Relaxed crystal structures

LaTe3 (Cmcm), relaxed in rev-vdW-DF2:
{"group": "Cmcm", "cell": {"a": 4.414, "b": 26.363, "c": 4.415}, "sites": [["La", "4c", 0, 0.169, 0.25], ["Te", "4c", 0, 0.2958, 0.25], ["Te", "4c", 0, 0.5704, 0.25], ["Te", "4c", 0, 0.9299, 0.25]]}

LaTe2S (Cmcm), relaxed in rev-vdW-DF2:
{"group": "Cmcm", "cell": {"a": 4.27, "b": 25.025, "c": 4.271}, "sites": [["La", "4c", 0, 0.1817, 0.25], ["S", "4c", 0, 0.2962, 0.25], ["Te", "4c", 0, 0.5737, 0.25], ["Te", "4c", 0, 0.9264, 0.25]]}

AcTe2S (Cmcm), relaxed in rev-vdW-DF2:
{"group": "Cmcm", "cell": {"a": 4.329, "b": 25.713, "c": 4.33}, "sites": [["Ac", "4c", 0, 0.18, 0.25], ["S", "4c", 0, 0.2964, 0.25], ["Te", "4c", 0, 0.5715, 0.25], ["Te", "4c", 0, 0.9286, 0.25]]}

KTe3 (Cmcm), relaxed in rev-vdW-DF2:
{"group": "Cmcm", "cell": {"a": 4.482, "b": 30.134, "c": 4.332}, "sites": [["K", "4c", 0, 0.1562, 0.25], ["Te", "4c", 0, 0.7491, 0.25], ["Te", "4c", 0, 0.5655, 0.25], ["Te", "4c", 0, 0.9412, 0.25]]}

ThNTe2 (Cmcm), relaxed in rev-vdW-DF2:
{"group": "Cmcm", "cell": {"a": 4.328, "b": 22.459, "c": 4.308}, "sites": [["Th", "4c", 0, 0.2028, 0.25], ["N", "4c", 0, 0.75, 0.25], ["Te", "4c", 0, 0.581, 0.25], ["Te", "4c", 0, 0.9193, 0.25]]}

Th2N2Te (I4/mmm), relaxed in rev-vdW-DF2:
{"group": "I4/mmm", "cell": {"a": 4.095, "c": 12.999}, "sites": [["Th", "4e", 0, 0, 0.3379], ["N", "4d", 0, 0.5, 0.25], ["Te", "2a", 0, 0, 0]]}

NdTe2Se (Cmcm), relaxed in rev-vdW-DF2:
{"group": "Cmcm", "cell": {"a": 4.287, "b": 25.271, "c": 4.288}, "sites": [["Nd", "4c", 0, 0.1775, 0.25], ["Se", "4c", 0, 0.2957, 0.25], ["Te", "4c", 0, 0.5731, 0.25], ["Te", "4c", 0, 0.9269, 0.25]]}
